Relaxed structures from a DFT study of a Ge dangling bond (backed by two Si and one Ge) near the interface of SiO2 on relaxed Si0.5Ge0.5(001)

They can include metastable forms and reference structures, such as a clean host or a free molecule. Learned potentials proposed many of the starting structures, and made any amorphous part.

A reaction's end (FGe47H4O72Si89, net moment 1 μB), relaxed in HSE06:
213
Lattice="11.1006 0 0 0 11.1006 0 0.0499 0.6202 30.3851" pbc="T T T"
O 10.425 5.561 0.152
O 10.944 0.36 0.349
O 5.372 9.183 0.423
Ge 6.642 1.158 0.532
Ge 1.683 7.322 0.5
O 3.539 10.956 0.465
Si 4.699 4.793 0.725
Si 0.958 1.47 0.793
Si 6.619 6.301 0.763
Si 9.927 10.269 0.824
Si 9.52 4.457 0.924
Si 5.852 8.305 1.722
Si 2.706 0.33 1.826
Ge 5.629 2.931 1.925
Si 2.853 5.745 1.895
Ge 0.108 8.567 1.944
Si 8.23 0.161 2.055
Ge 10.983 3.041 2.11
Si 8.194 5.65 2.344
Ge 4.232 7.192 3.238
Ge 4.12 1.598 3.297
Si 1.46 4.386 3.316
Si 6.978 9.743 3.308
Si 1.533 9.907 3.307
Ge 9.729 7.183 3.364
Ge 9.596 1.578 3.459
Si 6.931 4.166 3.559
Ge 5.529 11.183 4.642
Ge 0.035 0.131 4.698
Si 2.784 3 4.716
Ge 0.033 5.72 4.722
Ge 5.508 5.684 4.739
Si 2.858 8.543 4.702
Si 8.367 8.532 4.775
Si 8.325 2.922 4.929
Ge 1.427 1.571 6.097
Si 4.11 4.343 6.143
Ge 1.462 7.133 6.093
Ge 6.99 7.082 6.109
Si 4.159 9.888 6.119
Si 9.725 9.894 6.134
Ge 6.928 1.459 6.154
Si 9.732 4.354 6.156
Ge 0.032 2.976 7.518
Ge 5.545 2.957 7.501
Si 2.762 5.701 7.513
Si 8.345 5.692 7.516
Ge 0.038 8.53 7.509
Ge 5.58 8.529 7.491
Si 2.789 11.249 7.488
Si 8.344 11.212 7.528
Ge 4.133 1.554 8.902
Ge 9.7 1.551 8.894
Si 1.424 4.338 8.906
Si 6.985 4.316 8.883
Ge 4.149 7.113 8.873
Ge 9.697 7.113 8.896
Si 1.445 9.897 8.897
Si 6.982 9.873 8.905
Si 2.787 2.982 10.275
Si 8.345 2.966 10.274
Ge 5.562 5.688 10.253
Ge 11.096 5.676 10.283
Si 2.801 8.525 10.27
Si 8.321 8.52 10.277
Ge 0.028 11.248 10.293
Ge 5.579 11.253 10.29
Si 4.145 4.342 11.642
Ge 1.43 7.092 11.644
Si 9.68 9.879 11.636
Ge 1.445 1.591 11.689
Ge 6.992 1.584 11.701
Si 9.685 4.311 11.674
Ge 6.958 7.106 11.666
Si 4.169 9.879 11.655
Si 2.781 5.665 13.034
Si 8.307 5.668 13.025
Ge 11.061 8.48 12.987
Si 2.83 11.252 13.024
Ge 0.029 3.012 13.093
Ge 5.561 3.052 13.068
Ge 5.535 8.509 13.078
Si 8.376 11.25 13.054
Si 1.386 9.874 14.266
Ge 4.229 1.554 14.437
Ge 9.698 7.001 14.41
Si 7.032 9.852 14.397
Ge 9.726 1.578 14.47
Si 1.464 4.351 14.499
Si 6.922 4.449 14.498
Ge 4.075 7.08 14.458
Si 2.615 8.504 15.711
Si 8.287 3.008 15.769
Si 8.39 8.481 15.757
Ge 0.103 11.219 15.772
Ge 5.71 11.229 15.81
Ge 0.069 5.737 15.94
Ge 5.529 5.851 15.963
Si 2.666 2.987 16.071
Si 10.197 9.418 16.946
Ge 3.773 10.199 16.864
Si 2.054 0.783 16.986
H 1.618 3.447 17.089
Si 0.826 7.754 17.085
Si 7.128 1.548 17.152
Ge 9.742 4.19 17.293
Si 4.253 4.293 17.279
Si 6.967 7.339 17.256
F 10.71 2.853 17.913
O 8.336 0.902 18.073
O 7.678 6.223 18.196
O 6.386 8.462 18.311
H 3.969 9.8 18.319
Si 5.509 2.635 18.406
O 3.37 5.097 18.451
O 9.798 9.85 18.487
O 1.871 0.734 18.642
O 1.048 7.646 18.731
O 4.354 1.543 18.811
Si 8.792 5.476 19.089
Si 8.91 10.999 19.199
O 0.899 5.178 19.494
Si 2.926 1.541 19.568
Si 2.386 4.581 19.635
O 9.85 6.587 19.618
O 2.298 3.001 19.675
O 6.195 3.104 19.797
Si 0.351 6.665 19.814
Si 6.552 9.088 19.797
O 7.6 10.306 19.859
O 9.836 0.66 20.302
O 5.106 9.612 20.333
O 8.079 4.803 20.379
Si 6.657 4.199 20.869
O 5.516 5.335 20.941
O 7.051 7.952 20.856
O 3.202 0.999 21.048
O 2.923 5.031 21.083
O 3.903 7.418 21.112
O 0.686 7.106 21.325
Si 4.162 5.9 21.596
Si 4.322 8.906 21.572
Si 10.424 11.406 21.775
O 3.024 9.724 22.043
O 9.953 9.887 22.014
O 0.927 11.43 22.016
Si 2.52 11.257 22.231
O 6.833 3.447 22.273
Si 6.834 7.955 22.463
O 5.428 8.725 22.763
O 9.761 1.273 22.873
Si 0.527 6.873 22.911
O 6.831 6.451 23.029
O 4.177 5.801 23.208
O 8.01 8.693 23.231
O 10.995 5.435 23.276
Si 9.544 9.096 23.344
O 10.593 7.917 23.543
O 3.047 0.647 23.678
O 1.937 7.049 23.663
Si 6.513 3.036 23.796
O 5.123 2.24 23.92
Si 9.241 1.958 24.233
O 9.759 3.458 24.231
O 7.633 1.987 24.285
Si 3.185 6.328 24.374
Si 10.076 4.984 24.526
Si 7.126 5.909 24.529
Si 4.008 1.41 24.736
O 6.52 4.41 24.67
O 8.724 5.848 24.687
O 9.582 9.989 24.651
O 2.738 5.064 25.254
O 3.924 7.402 25.317
O 3.105 2.486 25.518
O 9.773 1.241 25.581
O 6.499 6.963 25.593
O 4.671 11.521 25.848
O 10.869 5.124 25.917
Si 10.133 10.802 25.886
O 0.636 10.62 26.025
Si 3.151 3.897 26.276
Si 5.174 7.572 26.327
O 5.246 9.129 26.768
O 4.585 4.178 26.959
Si 4.485 10.522 27.121
O 9.453 10.227 27.236
O 2.895 10.284 27.314
Si 1.422 10.897 27.415
O 2.13 3.853 27.497
Si 10.598 5.034 27.496
O 1.351 1.375 27.68
O 4.963 6.689 27.665
O 9.097 5.542 27.842
O 10.787 3.506 28.042
Si 5.147 5.144 28.12
O 0.561 6.026 28.218
Si 1.157 2.85 28.273
O 6.691 4.701 28.282
O 5.002 11.131 28.549
Si 10.147 9.687 28.592
O 0.606 10.159 28.6
O 10.204 8.092 28.749
Si 7.966 5.388 28.982
Si 0.155 7.038 29.415
O 4.4 4.99 29.547
H 7.414 2.296 29.679
O 7.437 6.782 29.66
O 1.555 2.823 29.83
O 9.323 10.307 29.828
O 8.578 4.436 30.159
Si 5.047 11.255 30.188
H 2.765 8.937 30.36

A reaction's end (FGe47H3O72Si89), relaxed in HSE06:
212
Lattice="11.1006 0 0 0 11.1006 0 0.0499 0.6202 30.3851" pbc="T T T"
O 10.431 5.555 0.151
O 10.947 0.361 0.351
O 5.372 9.183 0.427
Ge 6.646 1.156 0.532
Ge 1.686 7.321 0.502
O 3.541 10.959 0.464
Si 4.701 4.792 0.728
Si 0.959 1.473 0.795
Si 6.619 6.302 0.766
Si 9.93 10.27 0.828
Si 9.521 4.456 0.924
Si 5.854 8.305 1.726
Si 2.709 0.332 1.826
Ge 5.634 2.93 1.925
Si 2.855 5.744 1.899
Ge 0.111 8.567 1.945
Si 8.233 0.161 2.06
Ge 10.984 3.041 2.113
Si 8.197 5.651 2.344
Ge 4.235 7.191 3.241
Ge 4.126 1.597 3.298
Si 1.462 4.385 3.32
Si 6.982 9.742 3.312
Si 1.538 9.907 3.308
Ge 9.733 7.182 3.365
Ge 9.6 1.577 3.463
Si 6.936 4.165 3.56
Ge 5.533 11.183 4.646
Ge 0.04 0.13 4.7
Si 2.79 2.998 4.718
Ge 0.037 5.72 4.726
Ge 5.513 5.682 4.741
Si 2.862 8.543 4.705
Si 8.373 8.53 4.777
Si 8.33 2.923 4.933
Ge 1.436 1.567 6.1
Si 4.116 4.341 6.147
Ge 1.467 7.133 6.097
Ge 6.997 7.079 6.112
Si 4.164 9.887 6.123
Si 9.731 9.892 6.137
Ge 6.934 1.459 6.158
Si 9.737 4.353 6.161
Ge 0.043 2.976 7.518
Ge 5.55 2.956 7.507
Si 2.77 5.701 7.518
Si 8.35 5.69 7.523
Ge 0.044 8.529 7.515
Ge 5.587 8.527 7.492
Si 2.794 11.245 7.496
Si 8.352 11.211 7.53
Ge 4.138 1.553 8.909
Ge 9.714 1.551 8.891
Si 1.432 4.337 8.911
Si 6.991 4.314 8.893
Ge 4.156 7.112 8.877
Ge 9.704 7.11 8.902
Si 1.451 9.891 8.908
Si 6.99 9.87 8.905
Si 2.795 2.984 10.284
Si 8.362 2.961 10.272
Ge 5.563 5.688 10.263
Ge 11.104 5.673 10.289
Si 2.809 8.515 10.283
Si 8.327 8.518 10.279
Ge 5.587 11.248 10.288
Ge 0.037 11.252 10.298
Si 9.688 9.878 11.635
Ge 1.455 1.592 11.7
Ge 7.012 1.579 11.687
Si 4.15 4.341 11.662
Si 9.698 4.307 11.681
Ge 1.442 7.074 11.662
Ge 6.964 7.105 11.671
Si 4.176 9.878 11.659
Ge 5.599 3.045 13.047
Si 8.317 5.668 13.027
Ge 11.077 8.488 12.981
Si 2.853 11.26 13.03
Ge 0.033 3.007 13.111
Si 2.778 5.645 13.079
Ge 5.54 8.506 13.083
Si 8.374 11.239 13.052
Si 1.398 9.883 14.266
Ge 4.261 1.581 14.421
Ge 9.708 7.016 14.396
Si 7.032 9.847 14.409
Ge 9.716 1.569 14.467
Si 6.934 4.446 14.498
Ge 4.074 7.09 14.471
Si 1.459 4.317 14.563
Si 2.624 8.527 15.726
Si 8.3 3.01 15.777
Si 8.389 8.47 15.762
Ge 0.096 11.219 15.763
Ge 5.713 11.239 15.804
Si 2.827 2.861 15.887
Ge 0.067 5.77 15.94
Ge 5.516 5.831 15.959
Si 10.194 9.421 16.944
Ge 3.741 10.268 16.858
Si 2.005 0.864 16.98
Si 0.833 7.772 17.092
Si 7.123 1.559 17.155
Si 4.211 4.254 17.24
Ge 9.778 4.208 17.275
Si 6.965 7.309 17.256
F 10.928 2.955 17.76
O 8.338 0.932 18.087
O 7.683 6.179 18.177
O 3.258 5.062 18.349
O 6.389 8.43 18.316
H 3.947 9.87 18.313
Si 5.486 2.635 18.404
O 9.796 9.864 18.482
O 1.84 0.75 18.637
O 1.042 7.651 18.74
O 4.331 1.55 18.821
Si 8.803 5.462 19.089
Si 8.905 11.006 19.198
O 0.857 5.182 19.504
Si 2.897 1.547 19.566
Si 2.343 4.58 19.6
O 9.829 6.604 19.619
O 2.256 3.004 19.661
O 6.179 3.117 19.787
Si 0.33 6.679 19.82
Si 6.55 9.08 19.792
O 7.593 10.304 19.842
O 9.828 0.661 20.309
O 5.106 9.613 20.323
O 8.085 4.789 20.377
Si 6.653 4.204 20.861
O 5.523 5.354 20.922
O 7.053 7.957 20.862
O 3.17 1.013 21.049
O 2.935 5.042 21.021
O 3.897 7.427 21.1
O 0.672 7.117 21.33
Si 4.159 5.906 21.569
Si 4.317 8.914 21.562
Si 10.409 11.401 21.782
O 3.019 9.731 22.032
O 9.932 9.882 22.017
O 0.911 11.419 22.029
Si 2.506 11.259 22.233
O 6.813 3.452 22.267
Si 6.824 7.959 22.468
O 5.418 8.732 22.758
O 9.745 1.268 22.879
Si 0.516 6.876 22.915
O 6.812 6.454 23.032
O 4.154 5.787 23.179
O 7.997 8.69 23.246
O 10.986 5.436 23.273
Si 9.532 9.094 23.353
O 10.583 7.917 23.552
O 3.039 0.644 23.679
O 1.928 7.047 23.663
Si 6.498 3.04 23.791
O 5.112 2.239 23.916
Si 9.229 1.959 24.237
O 9.761 3.454 24.233
O 7.622 1.997 24.282
Si 3.181 6.319 24.359
Si 10.07 4.982 24.524
Si 7.117 5.909 24.529
Si 4.001 1.406 24.736
O 6.503 4.413 24.667
O 8.715 5.841 24.679
O 9.574 9.99 24.656
O 2.742 5.056 25.245
O 3.93 7.392 25.297
O 3.099 2.48 25.522
O 9.752 1.241 25.587
O 6.5 6.962 25.599
O 4.669 11.518 25.846
O 10.863 5.13 25.914
Si 10.122 10.804 25.892
O 0.626 10.629 26.026
Si 3.149 3.894 26.275
Si 5.168 7.567 26.322
O 5.233 9.124 26.763
O 4.581 4.171 26.963
Si 4.479 10.52 27.12
O 9.446 10.224 27.242
O 2.888 10.29 27.311
Si 1.415 10.903 27.416
O 2.123 3.857 27.494
Si 10.594 5.04 27.495
O 1.344 1.38 27.684
O 4.948 6.684 27.659
O 9.093 5.548 27.841
O 10.783 3.513 28.041
Si 5.141 5.142 28.12
O 0.56 6.033 28.213
Si 1.152 2.856 28.274
O 6.688 4.706 28.279
O 5 11.125 28.548
Si 10.143 9.687 28.597
O 0.602 10.16 28.6
O 10.201 8.093 28.758
Si 7.963 5.391 28.981
Si 0.157 7.039 29.416
O 4.4 4.99 29.549
H 7.42 2.293 29.68
O 7.434 6.785 29.661
O 1.551 2.829 29.83
O 9.322 10.31 29.833
O 8.576 4.438 30.157
Si 5.048 11.253 30.187
H 2.768 8.936 30.361
